Relaxed structures from a DFT study of interstitial O at the 1/2⟨111⟩ screw dislocation in Mo (Im-3m)

They can include metastable forms and reference structures, such as a clean host or a free molecule. Learned potentials proposed many of the starting structures, and made any amorphous part.

The defect in the dipole's cell (Mo693O), relaxed in PBEsol with the first 495 atoms held:
694
Lattice="26.8772 -24.396 1.3538 26.8772 24.396 -1.3538 0 0 8.1315" pbc="T T T"
Mo 27.551 21.079 -1.038
Mo 37.763 12.198 -0.619
Mo 18.612 9.994 -0.378
Mo 33.944 9.976 -0.445
Mo 33.944 14.419 -0.445
Mo 18.619 5.584 -0.28
Mo 22.465 7.778 -0.258
Mo 30.125 7.75 -0.296
Mo 26.304 9.98 -0.275
Mo 22.466 12.197 -0.3
Mo 30.128 12.197 -0.337
Mo 26.304 14.414 -0.275
Mo 22.464 16.616 -0.258
Mo 30.125 16.645 -0.294
Mo 26.291 5.543 -0.197
Mo 26.291 18.851 -0.195
Mo 30.104 21.093 -0.162
Mo 18.591 1.157 -0.052
Mo 9.552 3.385 -0.087
Mo 22.445 3.35 -0.132
Mo 26.25 1.105 -0.048
Mo 26.25 23.29 -0.046
Mo 9.573 7.785 0.066
Mo 18.54 -3.298 0.217
Mo 14.756 -1.093 0.219
Mo 13.46 5.582 0.335
Mo 13.452 9.99 0.295
Mo 36.489 9.981 0.348
Mo 36.489 14.414 0.348
Mo 4.481 -1.073 0.375
Mo 50.574 -1.123 0.409
Mo 14.707 -5.544 0.492
Mo 8.275 1.167 0.533
Mo 17.328 7.789 0.514
Mo 32.672 7.75 0.537
Mo 17.321 12.197 0.467
Mo 32.672 12.197 0.495
Mo 32.671 16.646 0.538
Mo 4.43 3.369 0.609
Mo 21.183 9.991 0.593
Mo 28.854 9.975 0.601
Mo 25.027 12.197 0.622
Mo 21.183 14.403 0.593
Mo 28.854 14.42 0.602
Mo 10.887 -7.77 0.749
Mo 13.476 1.164 0.683
Mo 17.332 3.379 0.684
Mo 28.844 5.531 0.683
Mo 46.68 5.524 0.719
Mo 21.181 5.573 0.682
Mo 25.023 7.767 0.661
Mo 25.022 16.627 0.661
Mo 28.843 18.864 0.685
Mo 10.882 -3.336 0.824
Mo 24.998 3.333 0.777
Mo 8.274 5.585 0.841
Mo 24.997 21.062 0.779
Mo 24.946 -1.106 0.948
Mo 21.143 1.14 0.86
Mo 42.856 7.758 0.922
Mo 7.066 -5.528 0.996
Mo 17.288 -1.068 1.019
Mo 24.905 -18.852 1.096
Mo 24.905 -5.544 1.097
Mo 21.092 -3.304 1.065
Mo 12.16 3.405 1.129
Mo 12.16 7.783 1.13
Mo 39.037 9.986 1.128
Mo 32.578 -18.811 1.182
Mo 21.071 -16.646 1.194
Mo 28.732 -16.617 1.158
Mo 24.893 -14.415 1.175
Mo 21.069 -12.198 1.237
Mo 28.731 -12.198 1.2
Mo 24.893 -9.98 1.175
Mo 21.071 -7.75 1.196
Mo 28.732 -7.779 1.159
Mo 49.321 -3.351 1.222
Mo 7.031 -1.067 1.238
Mo 17.253 -14.42 1.345
Mo 32.585 -14.402 1.279
Mo 17.252 -9.977 1.346
Mo 17.254 -5.528 1.26
Mo 16.033 9.992 1.327
Mo 35.216 12.198 1.302
Mo 35.217 16.638 1.335
Mo 13.438 -3.337 1.432
Mo 3.176 1.141 1.397
Mo 49.269 1.088 1.41
Mo 16.046 5.584 1.418
Mo 31.4 9.973 1.448
Mo 31.4 14.422 1.449
Mo 13.434 -12.198 1.52
Mo 13.433 -7.771 1.506
Mo 19.9 7.787 1.502
Mo 23.747 9.985 1.53
Mo 19.897 12.197 1.456
Mo 27.58 12.197 1.513
Mo 23.747 14.409 1.53
Mo 31.394 18.871 1.538
Mo 10.846 1.166 1.581
Mo 6.988 3.379 1.576
Mo 19.891 3.368 1.649
Mo 23.737 5.558 1.61
Mo 27.576 7.757 1.552
Mo 27.576 16.637 1.553
Mo 23.736 18.836 1.611
Mo 16.045 1.166 1.726
Mo 27.551 3.316 1.671
Mo 27.551 21.079 1.672
Mo 27.5 -23.273 1.845
Mo 9.613 -5.544 1.763
Mo 23.697 1.122 1.766
Mo 23.645 -21.079 1.938
Mo 23.645 -3.317 1.94
Mo 19.838 -1.074 1.882
Mo 10.861 5.582 1.923
Mo 41.585 9.981 1.909
Mo 27.46 -18.837 2
Mo 27.46 -5.559 2.001
Mo 5.78 -3.297 2.04
Mo 9.564 -1.092 2.039
Mo 23.621 -16.638 2.058
Mo 31.297 -16.608 2.109
Mo 27.449 -14.409 2.081
Mo 23.616 -12.198 2.098
Mo 27.449 -9.986 2.081
Mo 23.62 -7.758 2.059
Mo 19.802 -5.525 2.075
Mo 15.989 -3.308 2.129
Mo 37.763 12.198 2.091
Mo 19.796 -14.423 2.162
Mo 31.3 -12.198 2.155
Mo 19.796 -9.974 2.163
Mo 1.927 -1.089 2.201
Mo 14.747 7.785 2.193
Mo 35.164 -14.403 2.285
Mo 15.981 -12.198 2.309
Mo 15.98 -7.759 2.277
Mo 51.823 1.105 2.303
Mo 5.729 1.157 2.31
Mo 14.768 3.384 2.347
Mo 18.612 9.994 2.332
Mo 33.944 9.976 2.265
Mo 33.944 14.419 2.266
Mo 47.969 3.303 2.419
Mo 18.619 5.584 2.431
Mo 30.125 7.75 2.415
Mo 26.304 9.98 2.436
Mo 22.466 12.197 2.411
Mo 30.128 12.197 2.373
Mo 26.304 14.414 2.436
Mo 30.125 16.645 2.417
Mo 12.16 -9.986 2.483
Mo 12.16 -5.555 2.483
Mo 12.159 -1.109 2.486
Mo 26.291 5.543 2.514
Mo 22.465 7.778 2.452
Mo 22.464 16.616 2.452
Mo 26.291 18.851 2.515
Mo 30.104 21.093 2.549
Mo 9.552 3.385 2.624
Mo 22.445 3.35 2.579
Mo 26.25 1.105 2.663
Mo 18.591 1.157 2.659
Mo 26.25 23.29 2.665
Mo 26.199 -21.062 2.832
Mo 8.331 -3.307 2.838
Mo 26.198 -3.333 2.834
Mo 22.392 -1.089 2.766
Mo 9.573 7.785 2.777
Mo 22.353 -18.865 2.926
Mo 30.016 -18.822 2.929
Mo 26.174 -16.628 2.949
Mo 26.174 -7.768 2.95
Mo 22.352 -5.531 2.928
Mo 18.54 -3.298 2.928
Mo 14.756 -1.093 2.93
Mo 22.342 -14.42 3.009
Mo 30.013 -14.404 3.018
Mo 26.17 -12.198 2.989
Mo 22.342 -9.975 3.01
Mo 30.013 -9.992 3.018
Mo 13.46 5.582 3.046
Mo 13.452 9.99 3.005
Mo 18.525 -16.647 3.072
Mo 33.869 -16.606 3.099
Mo 18.525 -12.198 3.116
Mo 18.525 -7.75 3.074
Mo 4.481 -1.073 3.086
Mo 50.574 -1.123 3.12
Mo 36.489 9.981 3.058
Mo 36.489 14.414 3.059
Mo 14.707 -5.544 3.203
Mo 8.275 1.167 3.243
Mo 17.328 7.789 3.224
Mo 32.672 7.75 3.247
Mo 17.321 12.197 3.178
Mo 32.672 12.197 3.205
Mo 32.671 16.646 3.249
Mo 37.745 -14.406 3.317
Mo 14.708 -9.982 3.263
Mo 4.43 3.369 3.32
Mo 21.183 9.991 3.303
Mo 28.854 9.975 3.312
Mo 25.027 12.197 3.332
Mo 21.183 14.403 3.303
Mo 28.854 14.42 3.313
Mo 13.476 1.164 3.394
Mo 17.332 3.379 3.394
Mo 28.844 5.531 3.393
Mo 46.68 5.524 3.429
Mo 21.181 5.573 3.393
Mo 25.023 7.767 3.371
Mo 25.022 16.627 3.372
Mo 28.844 18.864 3.396
Mo 10.887 -7.77 3.459
Mo 10.882 -3.336 3.535
Mo 24.998 3.333 3.488
Mo 24.997 21.062 3.489
Mo 21.143 1.14 3.571
Mo 8.274 5.585 3.552
Mo 42.856 7.758 3.633
Mo 28.753 -21.045 3.743
Mo 7.066 -5.528 3.707
Mo 17.288 -1.068 3.73
Mo 24.946 -1.106 3.658
Mo 24.905 -18.852 3.806
Mo 24.905 -5.544 3.808
Mo 21.092 -3.304 3.775
Mo 12.16 3.405 3.839
Mo 12.16 7.783 3.84
Mo 39.037 9.986 3.839
Mo 32.578 -18.811 3.893
Mo 21.071 -16.646 3.905
Mo 28.732 -16.617 3.869
Mo 24.893 -14.415 3.885
Mo 21.069 -12.198 3.948
Mo 28.731 -12.198 3.911
Mo 24.893 -9.98 3.886
Mo 21.071 -7.75 3.906
Mo 28.732 -7.779 3.869
Mo 49.321 -3.351 3.932
Mo 7.031 -1.067 3.949
Mo 32.585 -14.402 3.989
Mo 17.254 -5.528 3.97
Mo 16.033 9.992 4.037
Mo 35.216 12.198 4.013
Mo 35.217 16.638 4.045
Mo 17.253 -14.42 4.055
Mo 17.253 -9.977 4.056
Mo 13.438 -3.337 4.143
Mo 3.176 1.141 4.108
Mo 49.269 1.088 4.12
Mo 16.046 5.584 4.129
Mo 13.434 -12.198 4.23
Mo 13.433 -7.771 4.217
Mo 19.9 7.787 4.213
Mo 23.747 9.985 4.24
Mo 31.4 9.973 4.158
Mo 19.897 12.197 4.166
Mo 27.58 12.197 4.223
Mo 23.747 14.409 4.24
Mo 31.4 14.422 4.159
Mo 31.394 18.871 4.248
Mo 10.846 1.166 4.292
Mo 6.988 3.379 4.286
Mo 23.737 5.558 4.321
Mo 27.576 7.757 4.262
Mo 27.576 16.637 4.264
Mo 23.736 18.836 4.321
Mo 16.045 1.166 4.437
Mo 27.551 3.316 4.381
Mo 19.891 3.368 4.359
Mo 27.551 21.079 4.383
Mo 9.613 -5.544 4.473
Mo 23.697 1.122 4.476
Mo 27.5 -23.273 4.556
Mo 23.645 -21.079 4.649
Mo 19.838 -1.074 4.593
Mo 10.861 5.582 4.634
Mo 41.585 9.981 4.619
Mo 27.46 -18.837 4.71
Mo 27.46 -5.559 4.711
Mo 23.645 -3.317 4.651
Mo 9.564 -1.092 4.749
Mo 23.621 -16.638 4.768
Mo 31.297 -16.608 4.82
Mo 27.449 -14.409 4.792
Mo 23.616 -12.198 4.809
Mo 27.449 -9.986 4.792
Mo 23.62 -7.758 4.77
Mo 19.802 -5.525 4.785
Mo 5.78 -3.298 4.751
Mo 15.989 -3.308 4.839
Mo 37.763 12.198 4.802
Mo 19.796 -14.423 4.873
Mo 31.3 -12.198 4.865
Mo 19.796 -9.974 4.874
Mo 1.927 -1.089 4.911
Mo 14.747 7.785 4.903
Mo 35.164 -14.403 4.996
Mo 15.981 -12.198 5.019
Mo 15.98 -7.759 4.987
Mo 51.823 1.105 5.013
Mo 5.729 1.157 5.021
Mo 18.612 9.994 5.043
Mo 33.944 9.976 4.976
Mo 33.944 14.419 4.976
Mo 47.969 3.303 5.129
Mo 14.768 3.384 5.058
Mo 18.619 5.584 5.141
Mo 30.125 7.75 5.125
Mo 26.304 9.98 5.146
Mo 22.466 12.197 5.121
Mo 30.128 12.197 5.084
Mo 26.304 14.414 5.146
Mo 30.125 16.645 5.127
Mo 12.16 -9.986 5.193
Mo 12.16 -5.555 5.193
Mo 12.159 -1.109 5.196
Mo 26.291 5.543 5.224
Mo 22.465 7.778 5.163
Mo 22.464 16.616 5.163
Mo 26.291 18.851 5.226
Mo 9.552 3.385 5.334
Mo 22.445 3.35 5.289
Mo 30.104 21.093 5.259
Mo 26.25 1.105 5.373
Mo 18.591 1.157 5.369
Mo 26.25 23.29 5.375
Mo 26.199 -21.062 5.543
Mo 8.331 -3.307 5.549
Mo 26.198 -3.333 5.544
Mo 22.392 -1.089 5.476
Mo 9.573 7.785 5.487
Mo 22.353 -18.865 5.636
Mo 30.016 -18.822 5.64
Mo 22.352 -5.531 5.639
Mo 18.54 -3.298 5.638
Mo 14.756 -1.093 5.64
Mo 26.174 -16.628 5.66
Mo 22.342 -14.42 5.719
Mo 30.013 -14.404 5.729
Mo 26.17 -12.198 5.7
Mo 22.342 -9.975 5.72
Mo 30.013 -9.992 5.729
Mo 26.174 -7.768 5.661
Mo 13.452 9.99 5.716
Mo 18.525 -16.647 5.783
Mo 33.869 -16.606 5.809
Mo 18.525 -12.198 5.827
Mo 18.525 -7.75 5.785
Mo 4.481 -1.073 5.796
Mo 50.574 -1.123 5.83
Mo 13.46 5.582 5.756
Mo 36.489 9.981 5.769
Mo 36.489 14.414 5.769
Mo 14.707 -5.544 5.913
Mo 17.328 7.789 5.935
Mo 17.321 12.197 5.888
Mo 32.672 12.197 5.916
Mo 37.745 -14.406 6.027
Mo 14.708 -9.982 5.973
Mo 8.275 1.167 5.954
Mo 4.43 3.369 6.03
Mo 32.672 7.75 5.958
Mo 21.183 9.991 6.014
Mo 28.854 9.975 6.022
Mo 25.027 12.197 6.043
Mo 21.183 14.403 6.014
Mo 28.854 14.42 6.024
Mo 32.671 16.646 5.96
Mo 13.476 1.164 6.105
Mo 17.332 3.379 6.105
Mo 28.844 5.531 6.104
Mo 46.68 5.524 6.14
Mo 21.181 5.573 6.103
Mo 25.023 7.767 6.082
Mo 25.022 16.627 6.083
Mo 28.844 18.864 6.107
Mo 10.887 -7.77 6.17
Mo 10.882 -3.336 6.245
Mo 24.998 3.333 6.198
Mo 24.997 21.062 6.2
Mo 21.143 1.14 6.281
Mo 8.274 5.585 6.262
Mo 42.856 7.758 6.343
Mo 7.066 -5.528 6.417
Mo 17.288 -1.068 6.44
Mo 24.946 -1.106 6.369
Mo 28.753 -21.045 6.454
Mo 24.905 -18.852 6.517
Mo 24.905 -5.544 6.518
Mo 21.092 -3.304 6.486
Mo 39.037 9.986 6.549
Mo 32.578 -18.811 6.603
Mo 21.071 -16.646 6.615
Mo 28.732 -16.617 6.579
Mo 24.893 -14.415 6.596
Mo 28.731 -12.198 6.621
Mo 24.893 -9.98 6.596
Mo 21.071 -7.75 6.617
Mo 28.732 -7.779 6.58
Mo 49.321 -3.351 6.643
Mo 12.16 3.405 6.55
Mo 12.16 7.783 6.551
Mo 32.585 -14.402 6.7
Mo 21.069 -12.198 6.658
Mo 17.254 -5.528 6.681
Mo 7.031 -1.067 6.659
Mo 16.033 9.992 6.748
Mo 35.216 12.198 6.724
Mo 17.253 -14.42 6.766
Mo 17.253 -9.977 6.767
Mo 3.176 1.141 6.819
Mo 49.269 1.088 6.83
Mo 16.046 5.584 6.839
Mo 35.217 16.638 6.756
Mo 13.434 -12.198 6.941
Mo 13.433 -7.771 6.927
Mo 13.438 -3.337 6.854
Mo 19.9 7.787 6.924
Mo 31.4 9.973 6.869
Mo 19.897 12.197 6.877
Mo 27.58 12.197 6.934
Mo 31.4 14.422 6.87
Mo 10.846 1.166 7.003
Mo 6.988 3.379 6.997
Mo 23.737 5.558 7.032
Mo 27.576 7.757 6.973
Mo 23.747 9.985 6.951
Mo 23.747 14.409 6.951
Mo 27.576 16.637 6.974
Mo 23.736 18.836 7.032
Mo 31.394 18.871 6.959
Mo 16.045 1.166 7.148
Mo 27.551 3.316 7.092
Mo 19.891 3.368 7.07
Mo 9.613 -5.544 7.184
Mo 23.697 1.122 7.187
Mo 27.5 -23.273 7.266
Mo 19.838 -1.074 7.304
Mo 10.861 5.582 7.345
Mo 41.585 9.981 7.329
Mo 23.645 -21.079 7.359
Mo 27.46 -18.837 7.421
Mo 27.46 -5.559 7.421
Mo 23.645 -3.317 7.361
Mo 23.621 -16.638 7.479
Mo 31.297 -16.608 7.53
Mo 27.449 -14.409 7.502
Mo 23.616 -12.198 7.519
Mo 27.449 -9.986 7.502
Mo 23.62 -7.758 7.48
Mo 19.802 -5.525 7.496
Mo 5.78 -3.297 7.462
Mo 15.989 -3.308 7.55
Mo 9.564 -1.092 7.46
Mo 19.796 -14.423 7.583
Mo 31.3 -12.198 7.575
Mo 19.796 -9.974 7.584
Mo 1.927 -1.089 7.622
Mo 14.747 7.785 7.614
Mo 35.164 -14.403 7.705
Mo 15.981 -12.198 7.729
Mo 15.98 -7.759 7.698
Mo 51.823 1.105 7.724
Mo 5.729 1.157 7.732
Mo 47.969 3.303 7.84
Mo 14.768 3.384 7.769
Mo 12.16 -9.986 7.904
Mo 12.16 -5.555 7.904
Mo 12.159 -1.109 7.907
Mo 22.392 -1.089 8.187
Mo 26.199 -21.062 8.253
Mo 22.353 -18.865 8.346
Mo 22.352 -5.531 8.349
Mo 8.33 -3.307 8.26
Mo 26.198 -3.333 8.254
Mo 30.016 -18.822 8.35
Mo 26.174 -16.628 8.37
Mo 22.342 -14.42 8.429
Mo 30.013 -14.404 8.439
Mo 26.17 -12.198 8.41
Mo 22.342 -9.975 8.43
Mo 30.013 -9.992 8.439
Mo 26.174 -7.768 8.371
Mo 18.525 -16.647 8.493
Mo 33.869 -16.606 8.519
Mo 18.525 -12.198 8.537
Mo 18.525 -7.75 8.495
Mo 37.745 -14.406 8.737
Mo 14.708 -9.982 8.684
Mo 28.753 -21.045 9.164
Mo 14.743 12.193 -0.543
Mo 18.615 14.398 -0.371
Mo 30.1 3.306 -0.173
Mo 44.131 5.527 -0.096
Mo 40.309 3.332 0.065
Mo 40.311 7.769 0.149
Mo 33.849 -3.381 0.187
Mo 46.769 -3.368 0.302
Mo 42.929 -1.172 0.382
Mo 36.49 5.55 0.395
Mo 46.716 1.074 0.53
Mo 37.745 -9.997 0.615
Mo 37.741 -5.644 0.593
Mo 36.425 1.128 0.639
Mo 32.647 3.309 0.666
Mo 21.183 18.821 0.686
Mo 28.801 1.089 0.838
Mo 42.867 3.309 0.773
Mo 41.634 -7.798 0.86
Mo 32.594 -1.15 0.919
Mo 28.751 -3.35 1.026
Mo 41.65 -3.387 1.035
Mo 45.502 -5.588 1.089
Mo 39.049 1.099 1.084
Mo 39.037 5.557 1.118
Mo 32.575 -5.586 1.171
Mo 36.384 -3.391 1.227
Mo 32.583 -9.995 1.277
O 38.123 -2.41 1.294
Mo 45.47 -1.156 1.317
Mo 35.217 7.762 1.33
Mo 16.038 14.396 1.338
Mo 36.448 -7.794 1.43
Mo 36.455 -12.2 1.453
Mo 35.196 3.327 1.461
Mo 31.39 5.53 1.529
Mo 19.904 16.605 1.509
Mo 41.639 1.108 1.579
Mo 45.42 3.3 1.574
Mo 40.332 -9.998 1.661
Mo 40.351 -5.597 1.732
Mo 31.351 1.079 1.709
Mo 27.498 -1.124 1.841
Mo 35.11 -1.122 1.811
Mo 41.584 5.543 1.844
Mo 44.214 -7.797 1.882
Mo 31.305 -3.369 1.945
Mo 31.295 -7.788 2.107
Mo 44.215 -3.38 2.061
Mo 37.765 7.772 2.1
Mo 35.148 -5.589 2.192
Mo 40.49 -1.105 2.192
Mo 48.022 -1.141 2.218
Mo 37.761 3.339 2.155
Mo 14.743 12.194 2.166
Mo 35.162 -9.994 2.289
Mo 33.94 5.535 2.338
Mo 18.615 14.397 2.339
Mo 44.169 1.071 2.382
Mo 39.037 -12.201 2.488
Mo 39.048 -7.795 2.51
Mo 30.1 3.307 2.538
Mo 33.894 1.088 2.559
Mo 44.132 5.529 2.615
Mo 39.182 -3.433 2.721
Mo 30.052 -1.14 2.736
Mo 42.936 -5.594 2.8
Mo 37.718 -1.096 2.81
Mo 40.317 3.34 2.78
Mo 30.015 -5.575 2.923
Mo 33.866 -3.377 2.9
Mo 40.31 7.769 2.86
Mo 46.77 -3.369 3.011
Mo 33.875 -12.198 3.144
Mo 33.866 -7.795 3.099
Mo 42.93 -1.164 3.108
Mo 36.49 5.552 3.105
Mo 46.718 1.075 3.241
Mo 37.745 -9.995 3.325
Mo 37.757 -5.584 3.31
Mo 36.43 1.119 3.349
Mo 32.649 3.307 3.376
Mo 21.182 18.821 3.397
Mo 28.803 1.089 3.548
Mo 42.867 3.309 3.486
Mo 41.636 -7.8 3.567
Mo 32.604 -1.154 3.63
Mo 28.752 -3.35 3.736
Mo 45.503 -5.588 3.798
Mo 41.676 -3.409 3.765
Mo 39.047 1.122 3.78
Mo 39.036 5.557 3.829
Mo 32.578 -5.585 3.881
Mo 32.583 -9.995 3.988
Mo 36.449 -3.398 3.976
Mo 45.474 -1.155 4.029
Mo 35.216 7.762 4.04
Mo 16.039 14.396 4.048
Mo 36.452 -7.787 4.136
Mo 36.455 -12.2 4.163
Mo 35.197 3.329 4.166
Mo 31.392 5.529 4.239
Mo 19.904 16.605 4.22
Mo 41.625 1.09 4.3
Mo 45.417 3.298 4.285
Mo 40.332 -10 4.373
Mo 31.352 1.079 4.419
Mo 40.376 -5.624 4.469
Mo 35.149 -1.15 4.527
Mo 44.214 -7.797 4.592
Mo 27.498 -1.123 4.55
Mo 41.584 5.543 4.558
Mo 31.305 -3.369 4.655
Mo 31.294 -7.788 4.817
Mo 44.221 -3.382 4.775
Mo 40.355 -1.17 4.84
Mo 37.764 7.773 4.811
Mo 35.149 -5.591 4.899
Mo 48.019 -1.141 4.929
Mo 37.755 3.348 4.866
Mo 14.743 12.194 4.878
Mo 35.163 -9.995 4.999
Mo 18.615 14.398 5.05
Mo 44.166 1.069 5.095
Mo 33.941 5.535 5.051
Mo 39.037 -12.202 5.197
Mo 39.046 -7.796 5.216
Mo 30.1 3.307 5.249
Mo 39.076 -3.422 5.327
Mo 33.897 1.082 5.265
Mo 44.131 5.528 5.326
Mo 30.054 -1.139 5.446
Mo 37.693 -1.096 5.417
Mo 42.94 -5.6 5.514
Mo 40.318 3.333 5.486
Mo 30.015 -5.575 5.633
Mo 33.861 -3.377 5.603
Mo 40.311 7.769 5.57
Mo 46.77 -3.37 5.723
Mo 33.868 -7.793 5.806
Mo 42.921 -1.171 5.816
Mo 36.49 5.551 5.816
Mo 33.874 -12.198 5.854
Mo 37.745 -9.994 6.035
Mo 37.743 -5.6 6.013
Mo 36.425 1.135 6.043
Mo 46.716 1.075 5.952
Mo 32.649 3.308 6.085
Mo 21.182 18.821 6.108
Mo 42.866 3.305 6.197
Mo 41.64 -7.808 6.283
Mo 32.595 -1.15 6.337
Mo 28.801 1.09 6.258
Mo 28.751 -3.35 6.446
Mo 45.503 -5.59 6.511
Mo 41.657 -3.392 6.468
Mo 39.04 1.12 6.501
Mo 39.037 5.557 6.54
Mo 32.576 -5.584 6.591
Mo 36.409 -3.387 6.637
Mo 32.584 -9.995 6.699
Mo 45.47 -1.156 6.738
Mo 36.448 -7.789 6.85
Mo 35.217 7.762 6.751
Mo 16.039 14.396 6.762
Mo 36.455 -12.199 6.874
Mo 35.199 3.323 6.882
Mo 19.904 16.605 6.931
Mo 41.625 1.082 7.005
Mo 45.417 3.298 6.995
Mo 31.391 5.529 6.951
Mo 40.334 -10 7.084
Mo 31.351 1.08 7.13
Mo 40.36 -5.611 7.154
Mo 35.129 -1.142 7.232
Mo 44.213 -7.797 7.304
Mo 27.5 -1.123 7.261
Mo 41.584 5.542 7.267
Mo 31.304 -3.366 7.364
Mo 31.295 -7.788 7.527
Mo 44.215 -3.384 7.482
Mo 40.343 -1.168 7.52
Mo 37.765 7.772 7.521
Mo 35.145 -5.591 7.608
Mo 48.021 -1.141 7.64
Mo 37.759 3.341 7.576
Mo 35.162 -9.995 7.709
Mo 44.166 1.068 7.804
Mo 33.939 5.536 7.76
Mo 39.037 -12.202 7.909
Mo 39.044 -7.803 7.924
Mo 39.042 -3.472 7.941
Mo 37.598 -1.027 8.017
Mo 33.894 1.089 7.973
Mo 42.933 -5.593 8.224
Mo 30.049 -1.139 8.157
Mo 30.015 -5.573 8.343
Mo 33.866 -7.79 8.519
Mo 33.875 -12.199 8.565
